Relaxed crystal structures

Sr2RhHfO6 (C2/m), relaxed in r2SCAN:
{"group": "C2/m", "cell": {"a": 9.782, "b": 5.649, "c": 5.696, "beta": 125.46}, "sites": [["Sr", "4i", 0.2511, 0, 0.7546], ["Rh", "2a", 0, 0, 0], ["Hf", "2d", 0, 0.5, 0.5], ["O", "4i", 0.2453, 0, 0.2998], ["O", "8j", 0.0287, 0.2461, 0.7829]]}

Sr2RhHfO6 (P21/c), relaxed in r2SCAN:
{"group": "P2_1/n", "cell": {"a": 5.674, "b": 5.649, "c": 7.997, "beta": 89.92}, "sites": [["Rh", "2a", 0, 0, 0], ["Hf", "2d", 0, 0, 0.5], ["Sr", "4e", 0.9975, 0.5146, 0.2493], ["O", "4e", 0.0497, 0.9952, 0.2457], ["O", "4e", 0.7328, 0.7757, 0.0259], ["O", "4e", 0.224, 0.7324, 0.9743]]}

CdPtRh2O6 (Cmmm), relaxed in r2SCAN:
{"group": "Cmmm", "cell": {"a": 7.185, "b": 10.237, "c": 3.112}, "sites": [["Cd", "2a", 0, 0, 0], ["Pt", "2b", 0.5, 0, 0], ["Rh", "4f", 0.25, 0.25, 0.5], ["O", "4j", 0, 0.1673, 0.5], ["O", "8p", 0.1988, 0.3688, 0]]}

Er2Rh2Th2HfO12 (C2/m), relaxed in r2SCAN:
{"group": "C2/m", "cell": {"a": 12.222, "b": 5.886, "c": 7.181, "beta": 107.05}, "sites": [["Hf", "2a", 0, 0, 0], ["Er", "4i", 0.302, 0, 0.1425], ["Th", "4i", 0.3184, 0, 0.6673], ["Rh", "4h", 0, 0.2444, 0.5], ["O", "4i", 0.0066, 0, 0.2972], ["O", "4i", 0.4911, 0, 0.3028], ["O", "8j", 0.1412, 0.2387, 0.0574], ["O", "8j", 0.1736, 0.2632, 0.6038]]}
